Relaxed surfaces of Hf3WC4 (Cmmm)

Miller indices refer to the conventional cell with roughly a = 6.5 Å, b = 9.1 Å, c = 3.2 Å. A slab's termination, or an adsorbate's site, needn't be the most stable one. Unless it was free, the lattice is the bulk crystal's, which may come from another functional.

A (201) slab (16 C, 12 Hf and 4 W atoms), relaxed in RPBE:
32
Lattice="6.4891 0 0 0.017 6.4891 0 0 0 21.9866" pbc="T T F"
C 6.43 3.291 7.528
C 3.307 6.421 7.528
C 6.439 6.422 7.517
Hf 1.628 1.623 7.626
Hf 4.862 1.613 7.604
C 3.296 3.288 7.552
Hf 1.626 4.858 7.604
W 4.857 4.844 7.782
C 4.841 1.647 9.81
C 1.655 1.651 9.838
C 1.659 4.836 9.81
C 4.847 4.835 9.774
Hf 0.021 0.021 9.886
Hf 3.229 0.018 9.879
Hf 0.027 3.229 9.879
W 3.218 3.21 9.927
Hf 4.859 1.645 12.107
W 1.668 1.663 12.06
C 3.231 3.222 12.149
Hf 1.657 4.855 12.107
Hf 4.865 4.852 12.101
C 0.039 0.038 12.212
C 3.227 0.037 12.177
C 0.046 3.226 12.177
W 0.029 0.029 14.204
Hf 3.26 0.015 14.382
C 1.59 1.586 14.435
Hf 3.258 3.25 14.361
Hf 0.024 3.26 14.382
C 4.945 1.583 14.458
C 1.596 4.941 14.458
C 4.953 4.94 14.469

A (201) slab with H added as an adsorbate (16 C, 1 H, 12 Hf and 4 W atoms), relaxed in RPBE with the first 16 atoms held:
33
Lattice="6.4891 0 0 0.017 6.4891 0 0 0 21.9866" pbc="T T F"
C 3.296 3.288 6.302
C 6.43 3.291 6.278
C 3.307 6.421 6.278
C 6.439 6.422 6.267
Hf 1.628 1.623 6.376
Hf 4.862 1.613 6.354
Hf 1.626 4.858 6.354
W 4.857 4.844 6.532
C 4.847 4.835 8.524
Hf 0.021 0.021 8.636
Hf 3.229 0.018 8.629
C 4.841 1.647 8.56
C 1.655 1.651 8.588
Hf 0.027 3.229 8.629
C 1.659 4.836 8.56
W 3.218 3.21 8.677
Hf 4.856 1.644 10.846
W 1.658 1.653 10.809
Hf 1.657 4.85 10.846
Hf 4.864 4.852 10.845
C 0.038 0.037 10.95
C 3.234 0.023 10.922
C 0.031 3.235 10.923
C 3.231 3.221 10.897
W 0.083 0.082 12.938
Hf 3.235 0.029 13.098
Hf 0.04 3.234 13.1
Hf 3.221 3.21 13.082
C 1.597 1.59 13.198
C 4.96 1.58 13.208
C 1.597 4.952 13.207
C 4.947 4.93 13.3
H 4.74 4.811 14.403
